Relaxed structures from a DFT study of Ta (Im-3m); in biaxial tension in (100)

They can include metastable forms, forms that only their symmetry keeps from distorting, and reference structures, such as a clean host or a free molecule. Many lattices were held, and may come from another functional.

The crystal (Ta), relaxed in r2SCAN with the lattice free:
{"group": "Im-3m", "cell": {"a": 3.303}, "sites": [["Ta", "2a", 0, 0, 0]]}

The crystal (Ta), relaxed in r2SCAN with its biaxial tensile strain held at 0.8% and its other strains free:
{"group": "I4/mmm", "cell": {"a": 3.329, "c": 3.27}, "sites": [["Ta", "2a", 0, 0, 0]]}

The crystal (Ta), relaxed in r2SCAN with its biaxial tensile strain held at 2% and its other strains free:
{"group": "I4/mmm", "cell": {"a": 3.369, "c": 3.223}, "sites": [["Ta", "2a", 0, 0, 0]]}

The crystal (Ta), relaxed in r2SCAN with its biaxial tensile strain held at 6% and its other strains free:
{"group": "I4/mmm", "cell": {"a": 3.501, "c": 3.042}, "sites": [["Ta", "2a", 0, 0, 0]]}

The crystal (Ta), relaxed in r2SCAN with its biaxial tensile strain held at 8% and its other strains free:
{"group": "I4/mmm", "cell": {"a": 3.567, "c": 2.993}, "sites": [["Ta", "2a", 0, 0, 0]]}

The crystal (Ta), relaxed in r2SCAN with its biaxial tensile strain held at 10% and its other strains free:
{"group": "I4/mmm", "cell": {"a": 3.633, "c": 2.958}, "sites": [["Ta", "2a", 0, 0, 0]]}

The crystal (Ta), relaxed in r2SCAN with its biaxial tensile strain held at 12% and its other strains free:
{"group": "I4/mmm", "cell": {"a": 3.699, "c": 2.924}, "sites": [["Ta", "2a", 0, 0, 0]]}

The crystal (Ta), relaxed in r2SCAN with its biaxial tensile strain held at 14% and its other strains free:
{"group": "I4/mmm", "cell": {"a": 3.765, "c": 2.888}, "sites": [["Ta", "2a", 0, 0, 0]]}

The crystal (Ta), relaxed in r2SCAN with its biaxial tensile strain held at 16% and its other strains free:
{"group": "I4/mmm", "cell": {"a": 3.831, "c": 2.799}, "sites": [["Ta", "2a", 0, 0, 0]]}

The crystal (Ta), relaxed in r2SCAN with its biaxial tensile strain held at 15.5% and its other strains free:
{"group": "I4/mmm", "cell": {"a": 3.815, "c": 2.846}, "sites": [["Ta", "2a", 0, 0, 0]]}

The crystal (Ta), relaxed in r2SCAN with its biaxial tensile strain held at 15% and its other strains free:
{"group": "I4/mmm", "cell": {"a": 3.798, "c": 2.863}, "sites": [["Ta", "2a", 0, 0, 0]]}

The crystal (Ta), relaxed in r2SCAN with its biaxial tensile strain held at 15.75% and its other strains free:
{"group": "I4/mmm", "cell": {"a": 3.823, "c": 2.831}, "sites": [["Ta", "2a", 0, 0, 0]]}

The crystal (Ta), relaxed in r2SCAN with its biaxial tensile strain held at 15.25% and its other strains free:
{"group": "I4/mmm", "cell": {"a": 3.807, "c": 2.854}, "sites": [["Ta", "2a", 0, 0, 0]]}

The crystal (Ta), relaxed in r2SCAN with its biaxial tensile strain held at 5% and its other strains free:
{"group": "I4/mmm", "cell": {"a": 3.468, "c": 3.076}, "sites": [["Ta", "2a", 0, 0, 0]]}

The crystal (Ta), relaxed in r2SCAN with its biaxial tensile strain held at 3% and its other strains free:
{"group": "I4/mmm", "cell": {"a": 3.402, "c": 3.183}, "sites": [["Ta", "2a", 0, 0, 0]]}

The crystal (Ta), relaxed in r2SCAN with its biaxial tensile strain held at 4% and its other strains free:
{"group": "I4/mmm", "cell": {"a": 3.435, "c": 3.129}, "sites": [["Ta", "2a", 0, 0, 0]]}

The crystal (Ta), relaxed in r2SCAN with its biaxial tensile strain held at 3.75% and its other strains free:
{"group": "I4/mmm", "cell": {"a": 3.427, "c": 3.146}, "sites": [["Ta", "2a", 0, 0, 0]]}

The crystal (Ta), relaxed in r2SCAN with its biaxial tensile strain held at 3.5% and its other strains free:
{"group": "I4/mmm", "cell": {"a": 3.419, "c": 3.16}, "sites": [["Ta", "2a", 0, 0, 0]]}

The crystal (Ta), relaxed in PBEsol with the lattice free:
{"group": "Im-3m", "cell": {"a": 3.28}, "sites": [["Ta", "2a", 0, 0, 0]]}

The crystal (Ta), relaxed in PBEsol with its biaxial tensile strain held at 0.8% and its other strains free:
{"group": "I4/mmm", "cell": {"a": 3.306, "c": 3.249}, "sites": [["Ta", "2a", 0, 0, 0]]}

The crystal (Ta), relaxed in PBEsol with its biaxial tensile strain held at 2% and its other strains free:
{"group": "I4/mmm", "cell": {"a": 3.346, "c": 3.204}, "sites": [["Ta", "2a", 0, 0, 0]]}

The crystal (Ta), relaxed in PBEsol with its biaxial tensile strain held at 4% and its other strains free:
{"group": "I4/mmm", "cell": {"a": 3.411, "c": 3.114}, "sites": [["Ta", "2a", 0, 0, 0]]}

The crystal (Ta), relaxed in PBEsol with its biaxial tensile strain held at 6% and its other strains free:
{"group": "I4/mmm", "cell": {"a": 3.477, "c": 3.035}, "sites": [["Ta", "2a", 0, 0, 0]]}

The crystal (Ta), relaxed in PBEsol with its biaxial tensile strain held at 8% and its other strains free:
{"group": "I4/mmm", "cell": {"a": 3.543, "c": 2.976}, "sites": [["Ta", "2a", 0, 0, 0]]}

The crystal (Ta), relaxed in PBEsol with its biaxial tensile strain held at 10% and its other strains free:
{"group": "I4/mmm", "cell": {"a": 3.608, "c": 2.934}, "sites": [["Ta", "2a", 0, 0, 0]]}

The crystal (Ta), relaxed in PBEsol with its biaxial tensile strain held at 12% and its other strains free:
{"group": "I4/mmm", "cell": {"a": 3.674, "c": 2.894}, "sites": [["Ta", "2a", 0, 0, 0]]}

The crystal (Ta), relaxed in PBEsol with its biaxial tensile strain held at 16% and its other strains free:
{"group": "I4/mmm", "cell": {"a": 3.805, "c": 2.696}, "sites": [["Ta", "2a", 0, 0, 0]]}

The crystal (Ta), relaxed in PBEsol with its biaxial tensile strain held at 15% and its other strains free:
{"group": "I4/mmm", "cell": {"a": 3.772, "c": 2.809}, "sites": [["Ta", "2a", 0, 0, 0]]}

The crystal (Ta), relaxed in PBEsol with its biaxial tensile strain held at 14% and its other strains free:
{"group": "I4/mmm", "cell": {"a": 3.739, "c": 2.85}, "sites": [["Ta", "2a", 0, 0, 0]]}

The crystal (Ta), relaxed in PBEsol with its biaxial tensile strain held at 3% and its other strains free:
{"group": "I4/mmm", "cell": {"a": 3.379, "c": 3.164}, "sites": [["Ta", "2a", 0, 0, 0]]}

The crystal (Ta), relaxed in PBEsol with its biaxial tensile strain held at 3.5% and its other strains free:
{"group": "I4/mmm", "cell": {"a": 3.395, "c": 3.141}, "sites": [["Ta", "2a", 0, 0, 0]]}

The crystal (Ta), relaxed in RPBE with the lattice free:
{"group": "Im-3m", "cell": {"a": 3.337}, "sites": [["Ta", "2a", 0, 0, 0]]}

The crystal (Ta), relaxed in RPBE with its biaxial tensile strain held at 0.8% and its other strains free:
{"group": "I4/mmm", "cell": {"a": 3.364, "c": 3.304}, "sites": [["Ta", "2a", 0, 0, 0]]}

The crystal (Ta), relaxed in RPBE with its biaxial tensile strain held at 2% and its other strains free:
{"group": "I4/mmm", "cell": {"a": 3.404, "c": 3.257}, "sites": [["Ta", "2a", 0, 0, 0]]}

The crystal (Ta), relaxed in RPBE with its biaxial tensile strain held at 6% and its other strains free:
{"group": "I4/mmm", "cell": {"a": 3.538, "c": 3.076}, "sites": [["Ta", "2a", 0, 0, 0]]}

The crystal (Ta), relaxed in RPBE with its biaxial tensile strain held at 8% and its other strains free:
{"group": "I4/mmm", "cell": {"a": 3.604, "c": 3.022}, "sites": [["Ta", "2a", 0, 0, 0]]}

The crystal (Ta), relaxed in RPBE with its biaxial tensile strain held at 10% and its other strains free:
{"group": "I4/mmm", "cell": {"a": 3.671, "c": 2.984}, "sites": [["Ta", "2a", 0, 0, 0]]}

The crystal (Ta), relaxed in RPBE with its biaxial tensile strain held at 12% and its other strains free:
{"group": "I4/mmm", "cell": {"a": 3.738, "c": 2.948}, "sites": [["Ta", "2a", 0, 0, 0]]}

The crystal (Ta), relaxed in RPBE with its biaxial tensile strain held at 14% and its other strains free:
{"group": "I4/mmm", "cell": {"a": 3.805, "c": 2.909}, "sites": [["Ta", "2a", 0, 0, 0]]}

The crystal (Ta), relaxed in RPBE with its biaxial tensile strain held at 16% and its other strains free:
{"group": "I4/mmm", "cell": {"a": 3.871, "c": 2.799}, "sites": [["Ta", "2a", 0, 0, 0]]}

The crystal (Ta), relaxed in RPBE with its biaxial tensile strain held at 15.5% and its other strains free:
{"group": "I4/mmm", "cell": {"a": 3.855, "c": 2.858}, "sites": [["Ta", "2a", 0, 0, 0]]}

The crystal (Ta), relaxed in RPBE with its biaxial tensile strain held at 15% and its other strains free:
{"group": "I4/mmm", "cell": {"a": 3.838, "c": 2.88}, "sites": [["Ta", "2a", 0, 0, 0]]}

The crystal (Ta), relaxed in RPBE with its biaxial tensile strain held at 5% and its other strains free:
{"group": "I4/mmm", "cell": {"a": 3.504, "c": 3.112}, "sites": [["Ta", "2a", 0, 0, 0]]}

The crystal (Ta), relaxed in RPBE with its biaxial tensile strain held at 4.5% and its other strains free:
{"group": "I4/mmm", "cell": {"a": 3.488, "c": 3.135}, "sites": [["Ta", "2a", 0, 0, 0]]}

The crystal (Ta), relaxed in RPBE with its biaxial tensile strain held at 3% and its other strains free:
{"group": "I4/mmm", "cell": {"a": 3.438, "c": 3.216}, "sites": [["Ta", "2a", 0, 0, 0]]}

The crystal (Ta), relaxed in RPBE with its biaxial tensile strain held at 4% and its other strains free:
{"group": "I4/mmm", "cell": {"a": 3.471, "c": 3.165}, "sites": [["Ta", "2a", 0, 0, 0]]}

The crystal (Ta), relaxed in RPBE with its biaxial tensile strain held at 3.5% and its other strains free:
{"group": "I4/mmm", "cell": {"a": 3.454, "c": 3.193}, "sites": [["Ta", "2a", 0, 0, 0]]}
